Relaxed structures from a DFT study of GaCl3 adsorbed on bare C54-TiSi2(001)

They can include metastable forms and reference structures, such as a clean host or a free molecule. Learned potentials proposed many of the starting structures, and made any amorphous part.

A slab (3 Cl, 1 Ga, 64 Si and 32 Ti atoms), relaxed in rev-vdW-DF2 with the first 48 atoms held:
100
Lattice="12.6175 0 0 -1.7729 12.5619 0 0 0 27.1512" pbc="T T F"
Si 4.99 0.255 5.028
Ti 2.255 0.785 5.028
Si 12.138 1.314 5.028
Si 9.5 1.826 5.028
Ti 6.765 2.355 5.028
Si 4.03 2.885 5.028
Si 1.392 3.396 5.028
Ti 11.275 3.926 5.028
Si 8.541 4.455 5.028
Si 5.902 4.967 5.028
Ti 3.168 5.496 5.028
Si 0.432 6.026 5.028
Si 10.412 6.536 5.028
Ti 7.678 7.066 5.028
Si 4.942 7.595 5.028
Si 2.305 8.107 5.028
Ti -0.43 8.636 5.028
Si 9.453 9.166 5.028
Si 6.814 9.677 5.028
Ti 4.08 10.207 5.028
Si 1.344 10.736 5.028
Si -1.293 11.247 5.028
Ti 8.59 11.777 5.028
Si 5.855 12.306 5.028
Ti 0 0 7.167
Si 9.883 0.53 7.167
Si 7.244 1.041 7.167
Ti 4.51 1.571 7.167
Si 1.775 2.1 7.167
Si 11.755 2.611 7.167
Ti 9.02 3.141 7.167
Si 6.285 3.67 7.167
Si 3.647 4.181 7.167
Ti 0.912 4.71 7.167
Si 10.795 5.24 7.167
Si 8.157 5.751 7.167
Ti 5.422 6.281 7.167
Si 2.688 6.811 7.167
Si 0.049 7.322 7.167
Ti 9.932 7.852 7.167
Si 7.197 8.381 7.167
Si 4.559 8.892 7.167
Ti 1.825 9.421 7.167
Si -0.91 9.951 7.167
Si 9.069 10.462 7.167
Ti 6.334 10.992 7.167
Si 3.6 11.521 7.167
Si 0.961 12.032 7.167
Si 3.575 0.55 9.32
Si 0.916 1.057 9.349
Si 8.102 2.075 9.297
Ti 2.71 3.137 9.326
Si 9.929 4.196 9.298
Si 4.507 5.205 9.331
Ti 11.712 6.29 9.31
Si 8.992 6.861 9.326
Si 6.316 7.352 9.298
Si 10.877 8.876 9.32
Ti 8.123 9.428 9.301
Si 5.389 9.991 9.329
Si 2.732 10.48 9.308
Ti 0.027 10.985 9.338
Si 9.936 11.493 9.303
Si 7.278 11.995 9.332
Ti 4.544 12.557 9.295
Ti 10.809 1.574 9.393
Si 5.434 2.58 9.381
Si -0.013 3.676 9.358
Ti 7.227 4.713 9.398
Si 1.838 5.75 9.371
Ti 3.631 7.85 9.363
Si 0.906 8.352 9.354
Si 11.327 0.063 11.418
Ti 8.603 0.752 11.434
Si 3.23 1.784 11.43
Si 10.27 3.078 11.426
Si 7.703 3.187 11.42
Si -0.432 4.965 11.444
Ti 9.433 5.534 11.417
Si 6.756 6.259 11.427
Si 4.169 6.403 11.415
Si 11.205 7.624 11.444
Ti 5.824 8.673 11.437
Si 3.119 9.331 11.42
Si -0.468 12.372 11.449
Si 5.876 1.176 11.528
Si 2.244 4.425 11.499
Si 8.596 8.193 11.507
Si 0.529 9.589 11.457
Ti 10.44 10.191 11.459
Si 7.663 10.664 11.505
Si 5.001 11.312 11.497
Ti 2.24 11.79 11.457
Ti 0.436 2.37 11.613
Ti 4.99 3.899 11.622
Ti 1.375 7.028 11.638
Cl 0.204 2.295 13.927
Cl 5.226 3.953 13.931
Cl 1.536 7.06 13.952
Ga 2.311 4.262 14.209

A slab (3 Cl, 1 Ga, 64 Si and 32 Ti atoms), relaxed in vdW-DF2 with the first 48 atoms held:
100
Lattice="12.8861 0 0 -1.8106 12.8293 0 0 0 27.729" pbc="T T F"
Si 5.096 0.261 5.135
Ti 2.303 0.802 5.135
Si 12.396 1.342 5.135
Si 9.702 1.865 5.135
Ti 6.909 2.405 5.135
Si 4.116 2.946 5.135
Si 1.421 3.468 5.135
Ti 11.515 4.009 5.135
Si 8.722 4.55 5.135
Si 6.028 5.072 5.135
Ti 3.235 5.613 5.135
Si 0.442 6.154 5.135
Si 10.634 6.676 5.135
Ti 7.841 7.217 5.135
Si 5.048 7.757 5.135
Si 2.354 8.28 5.135
Ti -0.44 8.82 5.135
Si 9.654 9.361 5.135
Si 6.959 9.883 5.135
Ti 4.166 10.424 5.135
Si 1.373 10.964 5.135
Si -1.321 11.486 5.135
Ti 8.773 12.027 5.135
Si 5.979 12.568 5.135
Ti 0 0 7.319
Si 10.093 0.541 7.319
Si 7.399 1.063 7.319
Ti 4.606 1.604 7.319
Si 1.813 2.144 7.319
Si 12.005 2.666 7.319
Ti 9.212 3.207 7.319
Si 6.419 3.749 7.319
Si 3.725 4.27 7.319
Ti 0.931 4.811 7.319
Si 11.025 5.352 7.319
Si 8.331 5.873 7.319
Ti 5.538 6.415 7.319
Si 2.745 6.956 7.319
Si 0.05 7.478 7.319
Ti 10.144 8.019 7.319
Si 7.35 8.559 7.319
Si 4.656 9.081 7.319
Ti 1.864 9.622 7.319
Si -0.929 10.163 7.319
Si 9.262 10.685 7.319
Ti 6.469 11.226 7.319
Si 3.677 11.766 7.319
Si 0.982 12.288 7.319
Si 3.461 0.531 9.539
Ti 11.071 1.597 9.538
Si 8.189 2.195 9.52
Si 5.634 2.702 9.502
Ti 2.771 3.191 9.519
Si 0.035 3.733 9.465
Si 10.151 4.212 9.468
Ti 7.401 4.825 9.536
Si 4.616 5.313 9.507
Ti -0.897 6.404 9.479
Si 9.217 7 9.471
Si 6.5 7.474 9.492
Ti 3.727 7.989 9.513
Si 0.926 8.55 9.531
Si 11.13 9.032 9.491
Si 5.566 10.218 9.541
Si 2.807 10.662 9.475
Ti 0.051 11.174 9.539
Si 10.288 11.705 9.52
Si 7.276 12.346 9.482
Ti 6.41 0.035 9.63
Si 1.885 5.843 9.563
Ti 8.303 9.625 9.588
Si 0.961 1.085 9.673
Si 4.61 1.608 11.418
Si 8.788 12.089 11.37
Ti 9.751 5.596 11.54
Si 10.516 3.052 11.626
Si -0.447 4.949 11.574
Si 6.975 6.321 11.648
Si 4.288 6.537 11.605
Si 11.557 7.796 11.612
Ti 5.962 8.78 11.617
Si 3.126 9.422 11.584
Ti 2.282 11.923 11.643
Ti 8.666 0.897 11.653
Ti 0.402 2.526 11.715
Si 8.011 3.429 11.69
Si 2.268 4.54 11.665
Si 8.978 8.062 11.721
Ti 10.669 10.292 11.692
Ti 1.412 7.173 11.819
Si 0.566 9.713 11.757
Si 4.949 11.149 11.811
Ti 5.168 4.122 11.86
Si -0.243 11.844 12.308
Si 8.088 10.059 12.559
Si 6.309 0.401 12.688
Cl 0.467 1.943 13.989
Cl 5.199 4.005 14.227
Cl 1.501 7.216 14.211
Ga 2.264 4.387 14.593

A slab (3 Cl, 1 Ga, 64 Si and 32 Ti atoms), relaxed in optB88-vdW with the first 48 atoms held:
100
Lattice="12.6778 0 0 -1.7814 12.6219 0 0 0 27.2808" pbc="T T F"
Si 5.014 0.257 5.052
Ti 2.265 0.789 5.052
Si 12.195 1.321 5.052
Si 9.545 1.835 5.052
Ti 6.797 2.366 5.052
Si 4.05 2.899 5.052
Si 1.398 3.412 5.052
Ti 11.329 3.945 5.052
Si 8.581 4.476 5.052
Si 5.93 4.99 5.052
Ti 3.183 5.522 5.052
Si 0.434 6.054 5.052
Si 10.462 6.568 5.052
Ti 7.714 7.1 5.052
Si 4.966 7.632 5.052
Si 2.316 8.146 5.052
Ti -0.433 8.677 5.052
Si 9.498 9.21 5.052
Si 6.847 9.723 5.052
Ti 4.099 10.256 5.052
Si 1.351 10.787 5.052
Si -1.299 11.3 5.052
Ti 8.631 11.833 5.052
Si 5.883 12.365 5.052
Ti 0 0 7.201
Si 9.93 0.532 7.201
Si 7.279 1.046 7.201
Ti 4.532 1.578 7.201
Si 1.783 2.11 7.201
Si 11.811 2.623 7.201
Ti 9.063 3.156 7.201
Si 6.315 3.688 7.201
Si 3.665 4.201 7.201
Ti 0.916 4.733 7.201
Si 10.847 5.265 7.201
Si 8.196 5.779 7.201
Ti 5.448 6.311 7.201
Si 2.701 6.843 7.201
Si 0.049 7.357 7.201
Ti 9.98 7.889 7.201
Si 7.231 8.421 7.201
Si 4.581 8.934 7.201
Ti 1.834 9.466 7.201
Si -0.914 9.999 7.201
Si 9.113 10.512 7.201
Ti 6.364 11.045 7.201
Si 3.617 11.576 7.201
Si 0.966 12.089 7.201
Si 8.142 2.084 9.338
Si 9.971 4.218 9.336
Ti 11.764 6.323 9.332
Si 6.343 7.387 9.337
Ti 8.163 9.473 9.331
Si 2.738 10.528 9.345
Si 9.989 11.547 9.343
Ti 4.566 12.615 9.326
Si 3.593 0.559 9.357
Si 0.908 1.076 9.383
Ti 10.857 1.583 9.446
Si 5.46 2.584 9.427
Ti 2.721 3.152 9.368
Si -0.022 3.712 9.408
Ti 7.261 4.735 9.447
Si 4.533 5.227 9.368
Si 1.848 5.777 9.415
Si 9.035 6.904 9.369
Ti 3.653 7.884 9.416
Si 0.915 8.38 9.388
Si 10.931 8.903 9.369
Si 5.418 10.046 9.369
Ti 0.025 11.039 9.395
Si 7.311 12.044 9.375
Si 11.371 0.033 11.472
Ti 8.65 0.748 11.469
Si 3.266 1.785 11.473
Si 10.308 3.115 11.475
Si 7.746 3.184 11.47
Si 2.244 4.45 11.544
Si -0.456 5.041 11.502
Ti 9.462 5.565 11.453
Si 6.803 6.319 11.48
Si 4.217 6.408 11.459
Si 11.259 7.615 11.506
Ti 5.84 8.721 11.466
Si 3.137 9.402 11.467
Si 0.554 9.59 11.49
Ti 10.512 10.232 11.491
Ti 2.234 11.846 11.484
Si -0.495 12.49 11.485
Si 5.917 1.137 11.591
Si 8.633 8.28 11.576
Si 7.721 10.674 11.575
Si 5.011 11.383 11.557
Ti 0.421 2.396 11.653
Ti 5.019 3.911 11.663
Ti 1.384 7.055 11.683
Cl 0.191 2.34 13.972
Cl 5.249 3.951 13.979
Cl 1.606 7.117 14.003
Ga 2.321 4.318 14.27

A slab (64 Si and 32 Ti atoms), relaxed in vdW-DF2 with the first 48 atoms held:
96
Lattice="12.8861 0 0 -1.8106 12.8293 0 0 0 27.729" pbc="T T F"
Si 5.096 0.261 5.135
Ti 2.303 0.802 5.135
Si 12.396 1.342 5.135
Si 9.702 1.865 5.135
Ti 6.909 2.405 5.135
Si 4.116 2.946 5.135
Si 1.421 3.468 5.135
Ti 11.515 4.009 5.135
Si 8.722 4.55 5.135
Si 6.028 5.072 5.135
Ti 3.235 5.613 5.135
Si 0.442 6.154 5.135
Si 10.634 6.676 5.135
Ti 7.841 7.217 5.135
Si 5.048 7.757 5.135
Si 2.354 8.28 5.135
Ti -0.44 8.82 5.135
Si 9.654 9.361 5.135
Si 6.959 9.883 5.135
Ti 4.166 10.424 5.135
Si 1.373 10.964 5.135
Si -1.321 11.486 5.135
Ti 8.773 12.027 5.135
Si 5.979 12.568 5.135
Ti 0 0 7.319
Si 10.093 0.541 7.319
Si 7.399 1.063 7.319
Ti 4.606 1.604 7.319
Si 1.813 2.144 7.319
Si 12.005 2.666 7.319
Ti 9.212 3.207 7.319
Si 6.419 3.749 7.319
Si 3.725 4.27 7.319
Ti 0.931 4.811 7.319
Si 11.025 5.352 7.319
Si 8.331 5.873 7.319
Ti 5.538 6.415 7.319
Si 2.745 6.956 7.319
Si 0.05 7.478 7.319
Ti 10.144 8.019 7.319
Si 7.35 8.559 7.319
Si 4.656 9.081 7.319
Ti 1.864 9.622 7.319
Si -0.929 10.163 7.319
Si 9.262 10.685 7.319
Ti 6.469 11.226 7.319
Si 3.677 11.766 7.319
Si 0.982 12.288 7.319
Si 11.1 9.037 9.399
Si 5.505 10.134 9.444
Si 8.277 2.189 9.479
Si 5.545 2.616 9.491
Si -0.021 3.824 9.549
Si 10.187 4.208 9.486
Si 4.665 5.352 9.502
Si 1.734 5.932 9.477
Ti 11.947 6.415 9.531
Si 9.175 6.995 9.485
Si 6.452 7.469 9.545
Ti 3.697 7.996 9.497
Si 0.883 8.658 9.495
Si 2.881 10.629 9.547
Si 10.225 11.662 9.466
Si 7.405 12.297 9.454
Si 3.633 0.579 9.583
Si 1.026 1.074 9.558
Ti 11.087 1.509 9.639
Ti 2.77 3.227 9.63
Ti 7.363 4.823 9.558
Ti 8.332 9.643 9.582
Ti 0.005 11.288 9.551
Ti 4.689 12.783 9.593
Si 3.186 5.793 11.397
Ti 8.751 0.844 11.597
Ti 5.167 4.015 11.628
Ti 9.47 5.528 11.552
Ti 1.074 7.337 11.591
Ti 5.703 8.783 11.598
Ti 10.928 10.154 11.583
Si 6.613 11.097 11.566
Si 9.041 12.064 11.589
Si 6.09 1.567 11.691
Ti 0.474 2.534 11.67
Si 10.526 3.093 11.667
Si 7.967 3.312 11.661
Si 8.847 8.082 11.659
Si 3.062 9.3 11.706
Ti 2.534 11.98 11.661
Si -1.366 12.753 11.692
Si 6.74 6.401 11.771
Si 0.748 10 11.755
Si 3.504 1.623 11.87
Si -0.659 5.041 11.913
Si 11.331 7.223 12.152
Si 2.655 3.675 12.536
Si 4.904 12.365 12.727
